Relaxed structures: amorphous As29Se59Te12

A learned potential made each cell by melting and quenching, and DFT then relaxed it at 0 K.

A cell of the glass, with its volume free (As28Se58Te12), relaxed in r2SCAN+rVV10:
98
Lattice="14.4681 0 0 0 14.4681 0 0 0 14.4681" pbc="T T T"
Se 14.149 13.495 0.035
Se 9.218 4.052 0.062
Se 10.247 8.174 0.222
Se 1.991 13.85 0.314
As 7.207 10.448 0.365
Se 9.043 12.074 0.492
Te 11.006 2.454 1.081
Se 8.621 5.757 1.547
Se 3.09 10.579 1.707
Se 2.913 4.622 2.168
Se 5.279 7.551 2.204
Se 6.837 4.38 2.431
Se 6.285 11.45 2.424
Se 12.966 8.862 2.544
Se 13.801 5.068 2.626
Se 0.725 1.535 2.849
As 8.566 12.06 2.849
As 11.602 10.754 3.191
Se 1.745 7.668 3.283
Se 9.405 9.778 3.347
Se 1.578 11.363 3.34
Se 3.958 0.277 3.405
Te 8.983 1.223 3.374
As 3.81 9.009 3.433
As 1.193 3.686 3.636
Te 11.61 4.739 3.76
As 5.655 5.807 3.951
As 0.321 9.399 4.108
Te 11.409 0.311 4.42
As 1.967 0.642 4.776
Se 5.293 13.489 4.852
Se 5.907 2.718 5.044
Se 7.676 6.453 5.101
As 8.193 2.644 5.514
As 12.532 6.563 5.468
Se 7.014 10.189 5.643
Se 12.006 10.664 5.57
Se 2.321 2.866 5.739
As 10.046 12.05 6.028
Se 2.802 12.008 6.537
Se 13.802 1.002 6.619
Se 0.472 12.1 6.605
As 5.675 0.574 6.678
Se 10.515 7.269 6.711
Se 13.439 4.819 6.798
Se 8.083 0.605 6.902
Se 2.106 6.35 6.882
Te 5.267 9.02 7.019
As 11.442 0.754 7.057
As 6.944 6.949 7.334
Se 8.609 10.672 7.376
Se 5.339 5.152 7.635
As 14.389 9.937 7.668
Se 2.886 1.105 7.987
Se 11.052 12.991 7.981
As 0.066 6.537 8.111
Se 10.467 3.592 8.416
Se 5.632 13.079 8.374
As 3.29 13.136 8.6
As 0.599 1.556 8.689
As 3.607 6.388 8.785
Te 10.706 6.087 8.908
Se 1.858 9.581 9.072
As 8.221 2.983 9.267
Se 13.076 10.593 9.596
Se 2.666 4.402 9.849
Se 8.767 0.762 10.16
Se 0.525 14.156 10.187
Se 0.664 5.526 10.256
Se 7.775 10.868 10.536
Se 6.234 7.234 10.708
Te 12.521 0.019 10.814
As 0.341 9.603 10.976
Se 8.375 4.298 11.235
As 6.027 4.823 11.166
Te 5.396 10.456 11.386
Se 4.161 0.04 11.476
Te 12.31 2.672 11.51
Se 11.747 7.352 11.71
Se 3.058 7.739 12.066
Se 1.47 11.434 12.074
Se 9.098 10.063 12.3
As 5.733 1.61 12.521
As 9.465 7.605 12.464
Te 9.443 1.084 12.599
As 5.356 7.633 12.898
As 2.461 0.911 12.97
Se 12.529 10.635 13.152
Se 5.73 5.263 13.494
Se 5.492 11.643 13.636
Se 7.253 0.214 13.695
As 12.523 8.308 13.827
Se 13.017 3 13.937
Se 0.326 5.939 14.083
As 0.2 11.168 14.138
Te 2.08 4.059 14.344
Te 1.886 7.962 14.319
Se 4.22 1.75 14.423

A cell of the glass, with its volume free (As30Se60Te12), relaxed in r2SCAN+rVV10:
102
Lattice="14.4882 0 0 0 14.4882 0 0 0 14.4882" pbc="T T T"
As 11.092 8.566 0.516
Se 12.995 12.895 0.803
Se 14.073 1.772 0.93
As 3.606 12.129 0.854
As 4.317 1.081 0.966
Te 8.985 4.515 0.974
As 2.046 8.916 1.163
Se 4.528 8.858 1.226
Se 13.262 9.183 1.384
Se 9.175 13.273 1.635
Se 7.702 6.768 1.762
Se 12.613 4.844 2.066
As 11.254 12.041 2.251
Se 5.826 14.167 2.251
As 13.873 14.403 2.449
As 14.35 6.355 2.645
Se 1.853 14.339 2.601
As 7.022 1.667 3.029
As 9.482 7.539 3.115
Se 8.593 9.805 3.129
Se 9.39 3.445 3.273
Se 5.253 3.253 3.434
Se 3.328 6.431 3.548
Te 1.532 4.623 3.708
As 12.524 9.407 3.673
Se 11.195 13.527 4.149
Te 4.349 11.14 4.239
Se 14.158 11.117 4.302
Te 11.426 4.642 4.513
Se 13.544 7.44 4.669
Te 13.175 2.395 4.758
Te 2.458 13.131 4.783
As 6.647 6.101 4.85
Se 7.96 12.446 5.183
Se 7.257 1.182 5.41
Se 8.845 6.887 5.411
As 8.385 10.079 5.49
As 12.773 12.532 5.726
As 5.426 2.672 5.844
Se 5.484 8.031 5.792
As 3.481 6.726 5.953
Se 5.817 12.069 6.117
Se 14.253 14.4 6.119
Se 10.726 10.045 6.17
Se 1.992 8.527 6.52
Se 2.296 1.812 6.586
Se 6.466 4.706 6.824
Se 10.345 3.789 6.951
Te 12.062 1.915 7.225
Se 0.023 5.352 7.32
Se 3.337 11.815 8.086
As 10.174 13.128 8.058
As 11.665 7.163 8.215
As 0.945 7.359 8.388
Se 13.467 8.784 8.411
Se 10.194 10.73 8.353
Se 1.072 12.009 8.496
Se 6.012 2.048 8.721
Te 1.397 2.509 8.698
Se 7.888 13.505 8.819
Se 4.711 0.038 8.888
As 12.765 5.059 9.006
As 8.304 1.361 9.101
Se 7.359 7.965 9.059
Te 4.221 5.565 9.17
As 3.987 9.639 9.156
Se 10.617 7.669 10.297
Se 10.842 13.544 10.34
As 13.237 13.73 10.271
Se 5.525 10.986 10.465
Te 3.012 0.987 10.551
As 6.081 6.704 10.636
Se 2.113 9.419 10.647
As 7.66 9.86 10.557
As 1.603 11.823 10.841
Se 7.093 4.542 10.859
Se 13.658 5.762 11.122
Se 2.655 5.722 11.271
Se 8.102 1.513 11.546
As 12.645 7.93 11.579
Se 13.796 11.765 11.594
Se 12.894 0.968 11.93
As 10.046 2.974 11.921
Se 8.888 5.122 12.332
Se 1.062 2.688 12.505
Se 7.732 12.426 12.497
Se 7.55 8.576 12.658
As 3.692 7.261 12.849
As 4.528 3.712 12.964
As 0.28 0.596 13.426
Se 11.763 6.806 13.55
Se 10.828 10.47 13.558
Se 3.777 13.886 13.727
Te 9.35 14.372 13.839
Se 1.527 7.255 13.964
Te 8.238 10.639 14.129
Se 10.606 2.406 14.181
Se 5.059 5.728 14.17
Se 5.104 10.552 14.195
Se 6.041 2.284 14.276
Se 2.488 3.399 14.252
Se 1.701 10.948 14.403

A cell of the glass, with its volume free (As28Se58Te12), relaxed in r2SCAN+rVV10:
98
Lattice="14.3054 0 0 0 14.3054 0 0 0 14.3054" pbc="T T T"
As 8.018 9.987 0.036
Te 4.587 3.105 0.591
Se 11.585 4.544 0.626
Se 10.768 8.127 0.657
Se 0.982 3.71 0.81
Te 7.228 2.909 0.88
Se 1.605 0.011 0.957
Se 4.761 12.223 1.007
Se 13.136 11.913 1.153
As 13.526 0.023 1.261
Se 4.77 6.001 1.4
Te 8.216 12.929 1.787
Te 5.368 8.559 2.024
Se 1.649 10.638 2.001
Te 7.971 5.404 2.248
Te 14.252 7.288 2.316
As 2.123 12.903 2.83
As 11.77 5.047 3.011
Te 11.599 8.698 3.043
As 6.165 11.759 2.983
As 0.919 4.379 3.166
Se 3.402 9.639 3.35
Se 9.634 3.808 3.372
As 13.107 11.546 3.562
Se 13.172 3.193 3.731
Se 2.498 2.627 3.898
Te 9.409 10.294 4.142
Se 5.744 13.863 4.123
Se 10.992 12.494 4.188
Se 0.176 13.5 4.169
Te 7.674 7.517 4.498
Se 3.665 6.016 4.819
Se 0.194 7.921 4.834
Se 5.892 3.218 4.909
Te 8.629 0.734 5.214
Se 3.772 13.616 5.411
As 3.679 3.747 5.715
Se 10.645 2.163 5.869
Se 1.763 10.7 6.046
Se 12.069 5.417 6.229
Se 0.05 6.052 6.189
Se 5.013 9.172 6.298
Se 12.195 0.481 6.54
Se 8.857 6.351 6.467
As 6.589 1.667 6.642
As 10.958 7.491 6.756
As 3.656 7.231 6.896
Se 7.453 11.731 6.959
Se 1.356 0.735 7.545
As 0.062 11.665 7.459
Se 4.242 12.868 7.575
As 8.975 10.066 7.701
As 3.483 10.493 7.673
Se 7.967 3.039 8.005
Se 10.8 11.604 8.017
Se 5.222 5.92 8.22
As 13.486 1.46 8.344
Se 14.251 9.62 8.776
Se 7.538 13.195 8.793
As 1.335 13.155 9.057
As 9.931 13.569 9.078
Se 4.498 1.927 9.225
Se 10.968 7.468 9.209
Se 1.723 5.523 9.478
As 6.424 3.223 9.855
As 8.973 6.277 9.92
Se 5.838 9.7 9.873
Se 13.44 13.87 9.861
As 3.791 6.733 10.033
Se 8.168 9.486 9.992
Se 10.244 4.203 10.384
As 12.64 10.106 10.522
Se 4.962 13.122 10.684
Se 10.409 12.503 11.236
Se 7.512 1.557 11.26
Se 1.6 2.343 11.518
As 3.948 2.021 11.644
As 1.479 4.727 11.707
Se 13.187 8.07 11.718
Se 2.352 8.929 11.764
As 5.118 11.003 11.806
Se 4.751 5.472 11.877
Se 13.401 4.519 11.972
Se 8.81 3.362 12.09
Se 13.942 11.446 12.115
Se 3.359 14.002 12.205
Te 9.341 6.685 12.507
Se 7.344 11.684 12.617
Se 11.55 1.619 12.859
As 0.361 9.372 13.099
Te 9.834 14.071 13.131
Se 13.525 0.413 13.187
Se 7.256 7.945 13.171
Se 3.82 8.784 13.688
As 3.38 6.41 13.76
Se 10.33 10.125 13.785
As 6.445 13.496 14.208
As 13.712 5.386 14.261

A cell of the glass, with its volume free (As30Se60Te12), relaxed in r2SCAN+rVV10:
102
Lattice="14.5965 0 0 0 14.5965 0 0 0 14.5965" pbc="T T T"
Se 5.637 6.815 0.017
Se 5.329 3.518 0.228
Se 2.298 6.604 0.514
As 9.519 9.222 0.494
As 12.909 10.156 0.566
As 8.129 12.76 0.662
As 7.087 5.074 0.879
As 6.285 8.943 0.952
As 2.677 8.952 1.054
Se 11.548 8.177 1.254
Se 10.07 11.354 1.534
As 0.197 6.744 1.707
Se 14.501 4.36 1.772
As 5.328 0.462 1.891
As 12.918 13.601 1.871
Se 10.769 0.158 2.035
Te 11.947 4.525 1.986
Se 8.195 8.15 2.227
Se 1.168 12.034 2.441
Se 4.8 12.743 2.434
Se 4.542 9.017 2.608
Se 13.997 0.63 3.251
Se 3.704 1.619 3.275
Se 6.643 4.874 3.251
Se 3.248 5.446 3.448
Se 6.979 0.808 3.616
Se 8.923 4.334 3.629
As 1.389 13.897 3.937
Te 1.369 7.322 3.987
Se 13.832 9.327 4.129
As 10.102 10.196 4.263
Se 8.154 11.581 4.253
As 1.212 10.589 4.449
Se 12.043 11.682 4.73
Se 4.531 12.929 4.771
As 9.391 6.348 4.985
As 5.048 0.714 5.07
Se 11.692 6.681 5.066
As 1.406 3.163 5.218
Se 11.019 13.733 5.474
Te 12.212 3.77 5.736
Se 3.253 4.625 5.655
Se 6.277 8.373 5.677
Se 0.649 12.52 5.847
Se 4.106 8.944 6.325
As 7.326 10.495 6.279
Se 14.484 4.568 6.493
Se 7.935 1.832 6.643
Se 9.463 9.455 6.589
Se 1.89 1.32 6.745
As 12.844 14.511 6.847
Se 9.486 5.201 7.139
Te 7.204 4.136 7.389
Se 11.815 1.962 7.552
Se 8.396 13.378 7.912
As 3.647 2.252 8.123
Se 14.203 7.842 8.088
Te 14.397 10.358 8.086
As 10.545 12.14 8.135
As 8.892 0.976 8.711
As 4.519 8.883 8.718
Se 2.32 4.019 9.046
Te 11.752 7.672 8.959
Se 12.236 13.565 9.064
As 5.59 14.298 9.09
Se 3.414 10.945 9.251
Te 8.514 7.41 9.44
Se 2.812 7.401 9.567
As 4.186 5.429 9.656
Se 3.48 0.607 9.861
Te 7.852 10.086 9.877
Se 13.729 4.211 10.081
Se 6.978 1.342 10.171
As 1.315 10.375 10.322
Se 11.383 4.326 10.387
Se 10.077 11.227 10.371
Se 5.756 12.594 10.798
Se 1.003 12.589 11.178
Se 10.833 2.264 11.308
Se 12.262 7.602 11.455
As 13.116 9.834 11.748
Se 4.035 5.314 12.045
Te 7.357 7.172 12.014
As 7.654 13.502 11.963
Se 0.052 4.408 12.231
Se 7.785 4.673 12.21
Se 1.129 2.307 12.426
As 5.585 3.538 12.408
Se 11.596 10.952 13.308
Se 7.783 11.405 13.284
Se 3.674 9.289 13.459
Se 14.481 9.139 13.613
Se 3.963 11.61 13.614
As 1.626 12.353 13.587
Se 6.406 14.586 13.735
Te 11.335 2.757 13.855
Se 2.62 14.527 13.909
Te 11.206 5.562 14.147
Se 13.568 14.244 14.129
Te 8.471 1.732 14.195
As 10.003 14.198 14.421
As 0.679 1.268 14.577

A cell of the glass, with its volume free (As28Se58Te12), relaxed in r2SCAN+rVV10:
98
Lattice="14.3053 0 0 0 14.3053 0 0 0 14.3053" pbc="T T T"
Se 13.93 10.748 0.112
As 8.62 13.211 0.206
Se 2.992 2.412 0.497
As 13.991 6.938 0.486
As 6.672 9.671 0.597
Se 10.196 10.241 0.701
Se 12.153 13.821 0.848
Se 8.891 1.183 0.982
Se 1.822 6.081 1.145
Se 4.565 9.03 1.536
Te 12.562 3.175 1.574
Se 5.377 4.73 1.62
As 8.633 4.62 1.832
Se 13.972 9.046 1.806
Se 11.035 5.2 1.883
Se 8.47 7.014 1.975
As 10.711 0.585 2.483
As 11.385 11.216 2.563
Se 4.02 12.711 2.587
Se 2.663 2.468 2.976
Se 1.758 12.4 3.145
Se 6.134 1.377 3.237
As 0.983 5.172 3.234
Se 9.814 12.798 3.511
As 4.826 3.392 3.583
Se 7.302 11.046 3.638
Se 13.65 2.701 3.897
Se 13.477 6.835 3.857
Te 5.284 9.691 3.992
As 4.439 0.051 4.331
Se 10.844 9.47 4.26
Se 2.842 6.093 4.401
As 8.358 7.126 4.429
As 2.096 10.557 4.668
Se 12.533 0.771 4.891
As 10.025 3.612 4.914
Se 6.003 7.376 4.931
Se 14.068 10.291 5.069
Se 7.96 4.856 5.243
As 0.235 7.993 5.668
Se 6.08 13.235 5.794
Se 14.23 13.723 5.803
Te 2.03 2.579 5.954
As 9.659 10.671 5.988
Se 9.056 1.685 6.065
As 2.453 5.025 6.582
Se 11.381 4.221 6.817
Se 2.645 11.593 6.79
Se 12.568 7.396 6.976
Se 4.826 5.031 7.065
Se 9.36 8.48 7.152
Se 11.723 11.198 7.213
Se 5.641 0.725 7.316
Te 4.979 10.534 7.295
As 10.986 1.929 7.531
Se 3.401 8.454 7.834
Te 14.022 13.901 8.33
As 3.476 0.406 8.403
Te 8.169 12.83 8.432
Te 7.322 8.66 8.621
Te 11.157 13.173 8.708
Se 4.51 6.631 8.772
Se 13.078 7.818 9.21
Se 13.696 2.982 9.335
As 7.739 2.87 9.409
Se 3.87 2.558 9.476
Se 9.976 2.071 9.744
As 11.15 9.288 9.839
As 10.247 5.701 10.183
Te 8.429 10.796 10.155
Se 4.243 13.201 10.168
Se 7.922 5.098 10.482
Se 2.261 10.367 10.89
As 13.527 4.798 10.96
As 0.397 1.626 11.087
Se 7.1 1.372 11.205
As 2.112 12.768 11.267
Se 10.004 7.812 11.386
Se 12.137 10.791 11.468
As 4.739 1.76 11.567
Se 5.714 8.159 11.635
Se 13.028 14.196 11.709
Se 11.367 4.536 11.999
Te 3.39 7.196 12.183
Se 4.902 4.083 12.331
Se 9.671 13.534 12.321
Se 0.335 7.704 12.618
Se 0.27 3.435 12.666
Te 5.876 11.163 12.857
As 2.16 9.35 13.043
As 11.307 0.768 13.186
As 12.076 9.52 13.526
Se 7.016 7.685 13.558
Se 2.815 12.824 13.574
Se 8.286 4.423 13.772
Se 6.25 13.401 14.092
As 6.181 3.227 14.19
Te 1.382 0.55 14.286

A cell of the glass, with its volume free (As30Se60Te12), relaxed in r2SCAN+rVV10:
102
Lattice="14.5117 0 0 0 14.5117 0 0 0 14.5117" pbc="T T T"
Se 7.017 8.737 0.225
Se 2.695 10.052 0.267
As 8.641 14.304 0.747
As 11.17 4.982 0.796
As 12.335 13.86 0.792
Se 13.025 10.261 0.986
Se 6.829 12.686 1.228
Se 5.934 5.411 1.258
As 5.086 7.724 1.255
Se 10.684 2.792 1.712
As 0.789 7.718 1.789
Se 10.303 12.874 1.789
Te 3.869 12.868 2.165
Se 4.38 2.142 2.305
Se 0.046 5.457 2.265
As 7.835 9.474 2.39
Se 13.45 0.4 2.639
Se 8.009 1.201 2.649
As 4.285 4.53 2.746
Se 9.612 7.822 2.809
Se 13.503 8.933 2.896
Se 1.626 11.845 3.036
Se 2.217 1.797 3.151
Se 5.834 8.579 3.414
Se 2.543 7.984 3.491
As 14.044 12.888 3.763
As 12.849 5.621 4.026
As 8.194 6.337 4.043
Se 7.299 13.986 4.101
Se 9.789 4.54 4.178
As 4.884 14.099 4.345
Se 13.684 3.432 4.685
Se 5.608 4.622 4.841
As 1.734 6.109 4.793
As 9.696 10.952 5.143
Se 11.348 9.224 5.228
Te 2.322 2.831 5.622
Se 5.268 12.016 5.626
Te 10.593 1.262 5.788
Te 14.045 7.189 5.796
As 2.365 13.077 5.821
Se 0.138 14.049 5.799
Se 4.84 2.632 5.892
Te 8.499 2.981 6.027
Te 7.617 9.498 6.106
Se 8.563 7.159 6.347
As 12.72 2.568 6.74
Se 3.283 6.485 6.67
Te 1.495 10.785 6.905
Se 10.822 12.075 6.989
As 12.317 10.192 7.238
Se 11.889 4.611 7.672
Te 3.813 9.474 7.688
Se 3.231 14.318 7.736
As 5.363 13.127 7.788
Se 7.346 1.347 8.256
Se 11.107 8.58 8.605
Se 2.571 3.452 8.695
Te 1.934 5.988 8.748
As 10.024 3.576 8.792
As 9.196 0.026 8.868
Se 6.27 7.573 8.999
Se 14.468 12.659 9.125
Se 4.839 11.24 9.213
As 6.935 5.265 9.426
Se 0.122 8.79 9.526
Se 0.556 2.679 9.659
Se 9.271 5.693 9.667
Se 8.123 12.629 9.984
As 1.069 10.849 10.35
As 12.459 8.836 10.602
Te 12.924 13.969 10.637
As 10.156 11.502 10.682
As 4.645 7.178 10.751
Se 11.133 2.7 10.941
Se 5.508 0.099 11.027
As 1.779 1.048 10.99
Se 9.711 0.796 11.153
Se 12.286 6.498 11.157
Te 5.183 2.579 11.696
Se 9.072 9.562 11.669
Se 6.247 5.608 11.754
Se 3.018 12.545 12.044
Se 1.101 5.653 12.127
Se 4.973 9.11 12.111
Se 14.455 0.508 12.448
Se 14.368 10.929 12.446
Se 2.818 2.405 12.74
As 2.645 8.833 12.723
Te 8.755 3.265 12.773
Se 10.466 12.417 12.925
As 13.574 6.441 13.185
As 4.718 13.834 13.19
Se 6.292 12.055 13.536
Se 2.736 6.533 13.576
Se 12.806 4.213 13.696
Se 6.463 2.404 13.897
As 9.575 10.42 13.901
As 1.51 12.016 13.855
Se 9.208 5.49 13.97
Se 11.59 9.017 14.094
Se 11.364 1.343 14.378
